Relaxed surfaces of LiGeTe2 (P-1)

Miller indices refer to the conventional cell with roughly a = 7.3 Å, b = 9.1 Å, c = 11.4 Å, alpha = 75.7°, beta = 77.1°, gamma = 70.7°. A slab's termination, or an adsorbate's site, needn't be the most stable one. Unless it was free, the lattice is the bulk crystal's, which may come from another functional.

A (100) slab (24 Ge, 24 Li and 48 Te atoms), relaxed in r2SCAN+rVV10:
96
Lattice="11.3434 0 0 -4.447 17.6756 0 0 0 27.8069" pbc="T T F"
Li 1.954 16.451 7.915
Li 9.478 1.836 8.098
Li 7.183 10.657 8.086
Te 6.315 5.487 8.486
Te 3.927 14.439 8.464
Te 3.01 3.053 8.614
Te 0.739 11.908 8.642
Te 10.175 4.35 8.68
Te 7.919 13.189 8.697
Te 6.935 1.304 8.829
Te 1.669 7.443 8.822
Te 8.986 8.609 8.829
Te 6.772 17.425 8.836
Te 4.662 10.226 8.895
Te -0.566 16.253 8.878
Ge 0.809 3.475 9.986
Ge -1.471 12.293 10.022
Ge 4.482 4.597 10.13
Ge 7.26 7.184 10.213
Ge 2.211 13.394 10.193
Ge 5.048 16.023 10.236
Li 4.229 1.082 10.427
Li 2.03 9.844 10.355
Li 8.024 3.805 10.587
Li -0.492 6.794 10.592
Li 5.802 12.41 10.627
Ge 2.884 6.37 10.691
Li -2.823 15.555 10.652
Ge 5.658 8.931 10.81
Ge 0.641 15.165 10.801
Ge 7.911 0.092 10.854
Ge 0.34 1.277 10.955
Ge -1.902 10.085 10.974
Te 5.397 3.328 12.132
Te 1.261 4.883 12.159
Te 8.413 6.183 12.234
Te 3.155 12.189 12.19
Te -1.039 13.728 12.201
Te 6.143 14.956 12.232
Te 9.423 1.64 12.316
Te 2.203 0.302 12.359
Te 0.011 9.185 12.358
Te 7.203 10.416 12.354
Te 4.01 7.867 12.537
Te 1.784 16.731 12.564
Li 2.946 2.95 13.667
Li 0.669 11.793 13.712
Li 5.891 5.759 13.846
Li 3.629 14.572 13.961
Li 8.851 8.538 14.095
Li 6.574 17.381 14.14
Te 7.736 3.6 15.243
Te 5.51 12.464 15.27
Te 0.42 2.354 15.448
Te -1.834 11.146 15.449
Te 4.544 1.016 15.491
Te 2.317 9.915 15.452
Te 3.377 5.375 15.575
Te -0.785 6.603 15.605
Te 6.365 8.143 15.617
Te 1.107 14.148 15.573
Te -3.084 15.448 15.648
Te 4.123 17.004 15.675
Ge 0.079 10.247 16.833
Ge 2.284 1.379 16.851
Ge 6.056 2.564 16.953
Ge 8.88 5.166 17.006
Ge 3.862 11.4 16.996
Ge 6.636 13.961 17.116
Li 1 4.776 17.155
Li 3.718 7.922 17.18
Li -1.331 13.537 17.215
Li 1.496 16.526 17.22
Li 9.738 1.574 17.379
Li 7.49 10.487 17.452
Ge 4.472 4.309 17.571
Ge 7.309 6.937 17.614
Ge 2.26 13.147 17.594
Ge 5.038 15.735 17.677
Ge -0.352 8.038 17.785
Ge -2.632 16.857 17.821
Te 10.086 4.078 18.929
Te 4.859 10.105 18.912
Te 7.032 1.351 18.978
Te 2.749 2.906 18.971
Te 0.534 11.722 18.978
Te 7.851 12.888 18.985
Te 1.601 7.142 19.11
Te -0.655 15.981 19.127
Te 8.781 8.423 19.165
Te 6.51 17.278 19.193
Te 5.593 5.892 19.343
Te 3.205 14.844 19.321
Li 4.489 0.819 19.708
Li 2.337 9.674 19.721
Li 7.566 3.88 19.892

A (100) slab (12 Ge, 12 Li and 24 Te atoms), relaxed in r2SCAN+rVV10 with the first 15 atoms held:
48
Lattice="9.1132 0 0 2.7676 11.0006 0 0 0 27.6072" pbc="T T F"
Te 4.613 2.342 12.21
Te 7.194 6.024 12.166
Te 5.203 9.621 12.247
Te 9.329 2.239 12.316
Te 9.843 9.531 12.374
Te 2.414 5.79 12.551
Li 6.938 3.528 13.704
Li 4.973 7.096 13.903
Li 3.008 10.665 14.103
Te 7.532 8.402 15.256
Te 9.216 4.662 15.433
Te 6.962 0.953 15.491
Te 2.565 0.85 15.597
Te 4.743 4.572 15.56
Te 2.751 8.169 15.641
Li 2.717 5.933 7.931
Li 9.622 9.625 8.109
Te 5.159 7.335 8.454
Te 6.819 3.604 8.627
Te 7.332 10.871 8.71
Te 2.33 3.416 8.832
Te 9.493 7.042 8.848
Te 2.947 10.809 8.822
Ge 5.899 1.569 10.029
Ge 5.759 5.411 10.185
Ge 3.903 8.808 10.242
Li 9.103 4.355 10.384
Li 2.391 1.084 10.671
Li 7.506 8.74 10.749
Ge 3.653 4.319 10.782
Ge 10.938 7.69 10.866
Ge 7.948 0.617 10.964
Ge 8.352 2.587 16.833
Ge 8.14 6.523 16.97
Ge 6.326 9.882 17.071
Li 4.766 2.073 17.274
Li 2.472 5.612 17.338
Li 9.922 9.818 17.485
Ge 6.04 5.428 17.556
Ge 4.222 8.755 17.623
Ge 1.264 1.599 17.778
Te 6.994 3.407 18.946
Te 9.585 7.182 18.916
Te 7.648 10.765 18.966
Te 2.582 3.284 19.116
Te 3.109 10.557 19.149
Te 4.665 6.785 19.288
Li 9.426 4.625 19.736

A (011) slab (24 Ge, 24 Li and 48 Te atoms), relaxed in r2SCAN+rVV10:
96
Lattice="12.6996 0 0 -0.5476 14.5137 0 0 0 28.9964" pbc="T T F"
Li 12.691 0.16 7.735
Li 3.871 7.139 8.12
Li 3.673 14.351 8.14
Te 8.372 4.459 8.598
Te 8.072 11.652 8.625
Te 6.482 1.04 8.875
Te 10.503 1.193 8.864
Te 12.428 4.747 8.911
Te 6.18 8.304 8.86
Te 10.282 8.504 8.928
Te 12.146 12.041 8.884
Te 2.11 1.224 9.028
Te 4.282 4.492 9.068
Te 1.807 8.529 9.072
Te 4 11.725 9.084
Ge 10.238 6.077 9.487
Ge 9.901 13.272 9.544
Ge 6.453 5.909 9.594
Ge 6.173 13.15 9.614
Ge 1.046 6.483 10.345
Ge 0.799 13.711 10.409
Li 8.493 2.295 10.821
Li 12.445 2.488 10.83
Li 4.16 9.152 10.826
Li 8.266 9.428 10.795
Li 12.207 9.567 10.822
Li 4.55 1.994 10.889
Ge 2.9 5.177 11.248
Ge 2.66 12.401 11.29
Ge 10.302 5.725 11.911
Ge 6.484 5.632 12.016
Ge 6.211 12.871 12.036
Ge 10.027 12.979 11.966
Te 12.151 14.423 12.547
Te 2.177 3.182 12.623
Te -0.256 7.113 12.56
Te 10.508 3.338 12.743
Te 4.282 6.882 12.703
Te 1.881 10.463 12.688
Te 4.016 14.155 12.701
Te 6.424 3.218 12.771
Te 6.144 10.467 12.782
Te 10.252 10.597 12.75
Te 8.369 7.133 13.014
Te 8.088 14.422 12.986
Li 0.143 4.627 14.2
Li -0.16 11.885 14.241
Li 4.267 4.431 14.484
Li 4.019 11.674 14.513
Li 8.446 4.22 14.756
Li 8.143 11.477 14.796
Te 0.198 1.683 16.011
Te -0.084 8.972 15.983
Te 10.734 5.508 16.246
Te 2.142 5.637 16.214
Te 1.861 12.887 16.225
Te 4.27 1.95 16.296
Te 6.404 5.642 16.308
Te 4.004 9.222 16.294
Te 10.477 12.766 16.253
Te 8.835 1.681 16.45
Te 8.542 8.991 16.436
Te 6.109 12.923 16.373
Ge 10.958 3.126 17.031
Ge 2.074 3.234 16.961
Ge 1.802 10.473 16.98
Ge 10.683 10.379 17.085
Ge 5.625 3.704 17.707
Ge 5.386 10.928 17.748
Li 3.736 14.11 18.108
Li 8.778 6.538 18.174
Li 0.02 6.677 18.201
Li 4.125 6.953 18.17
Li 8.54 13.617 18.166
Li -0.207 13.81 18.176
Ge 7.487 2.394 18.587
Ge 7.239 9.621 18.651
Ge 2.113 2.955 19.382
Ge 1.833 10.195 19.402
Ge 11.084 2.832 19.453
Ge 10.748 10.028 19.509
Te 4.286 4.379 19.912
Te 6.479 7.576 19.925
Te 4.004 11.613 19.929
Te 6.724 0.367 19.968
Te 11.03 0.398 20.132
Te 2.352 0.551 20.122
Te 8.839 4.064 20.112
Te 10.703 7.601 20.068
Te 2.106 7.801 20.137
Te 8.558 11.358 20.086
Te 0.214 4.453 20.371
Te -0.087 11.645 20.398
Li 4.613 1.754 20.856
Li 4.414 8.966 20.877
Li 8.842 1.431 21.261

A (012) slab (18 Ge, 18 Li and 36 Te atoms), relaxed in r2SCAN+rVV10 with the first 44 atoms held:
72
Lattice="7.262 0 0 3.4814 18.6512 0 0 0 32.5994" pbc="T T F"
Ge 7.442 13.912 11.602
Te 4.394 5.036 12.143
Te 9.852 14.322 12.228
Li 8.633 17.082 12.652
Li 3.698 7.909 12.901
Te 0.762 2.948 12.962
Ge 7.387 10.408 13.164
Te 5.932 12.575 13.277
Te 4.256 1.088 13.699
Ge 6.343 4.818 13.74
Ge 7.713 6.83 13.846
Te 2.537 10.56 13.887
Te 4.343 17.724 14.309
Ge 6.669 1.24 14.422
Te 6.031 8.7 14.624
Li 3.096 3.739 14.685
Li 8.904 13.217 14.934
Te 2.4 6.612 15.443
Te 7.685 15.977 15.358
Ge 10.094 16.387 15.984
Te 5.625 4.487 16.269
Li 8.529 9.32 16.3
Te 4.171 14.154 16.331
Li 6.639 18.646 16.3
Ge 6.964 2.254 16.615
Te 2.111 2.664 17.241
Te 7.396 12.029 17.157
Li 8.154 5.424 17.665
Li 6.701 14.902 17.914
Te 3.765 9.941 17.975
Ge 10.389 17.401 18.177
Te 5.453 0.917 18.29
Te 7.259 8.081 18.712
Ge 9.345 11.811 18.753
Ge 3.453 13.823 18.859
Te 5.54 17.553 18.901
Te 3.864 6.066 19.323
Ge 2.409 8.233 19.436
Te 9.034 15.693 19.638
Li 6.098 10.732 19.699
Li 1.164 1.559 19.948
Te 7.206 4.319 20.372
Te 5.403 13.605 20.456
Ge 2.354 4.728 20.998
Te 8.205 14.754 7.829
Te 4.255 17.383 8.004
Te 4.698 13.093 8.728
Ge 5.784 15.591 8.75
Te 8.731 10.761 9.245
Ge 7.238 12.885 9.356
Li 2.908 15.53 9.642
Te 4.74 9.16 10.264
Li 5.777 6.696 10.495
Ge 7.175 9.472 10.918
Te 8.438 7.158 11.294
Li 3.627 11.75 11.313
Te 6.172 16.147 11.337
Li 5.434 2.563 11.736
Li 4.362 16.078 20.864
Te 3.624 2.494 21.263
Li 6.169 6.891 21.287
Te 8.62 11.483 21.306
Ge 2.621 9.168 21.682
Li 4.019 11.945 22.105
Te 5.056 9.481 22.336
Li 6.888 3.111 22.958
Ge 2.558 5.756 23.243
Te 8.327 7.88 23.355
Ge 4.012 3.05 23.85
Te 5.098 5.548 23.871
Te 5.541 1.258 24.596
Te 1.591 3.887 24.77
